Relaxed structures: Cmcm InI(111) on P4mm BaTiO3(110)

1 cell of InI(111) on 2 of BaTiO3(110), with [10-1] along [1-11]; the film is strained by +4.9% and −2.0% in the plane and −0.1% along its normal. The learned potential PET-MAD placed the film on the substrate, for up to three pairs of terminations. DFT then relaxed up to 6 Å on each side of the interface, with the rest of the substrate held and the rest of the film rigid, and the same atoms of each slab alone.

The strained slab of Cmcm InI(111) alone (14 I and 14 In atoms), relaxed in r2SCAN+rVV10:
28
Lattice="4.0379 5.6231 0 -4.0379 5.6231 0 0 0 33.6" pbc="T T F"
I -1.008 4.294 6.687
In 0.71 7.579 6.655
I 3.029 5.465 7.392
In 1.403 2.518 7.643
In -1.988 5.322 9.623
I 0.47 7.799 9.899
I 0.422 3.388 10.599
In 2.946 5.846 10.752
In -0.515 8.929 13.018
I -2.089 5.788 13.195
I 1.891 6.976 13.879
In 0.321 3.846 14.046
In -3.153 6.759 16.279
I -0.689 9.241 16.456
I -0.748 4.806 17.14
In 1.721 7.299 17.308
In 2.285 4.588 19.541
I 0.711 1.447 19.718
I 0.652 8.258 20.401
In -0.917 5.129 20.569
In -0.343 2.583 22.832
I 2.184 5.037 22.993
I -1.904 6.256 23.699
In 0.568 8.75 23.979
In 1.19 5.919 25.939
I -0.416 2.983 26.197
In -2.144 6.476 26.945
I -0.417 9.779 26.907
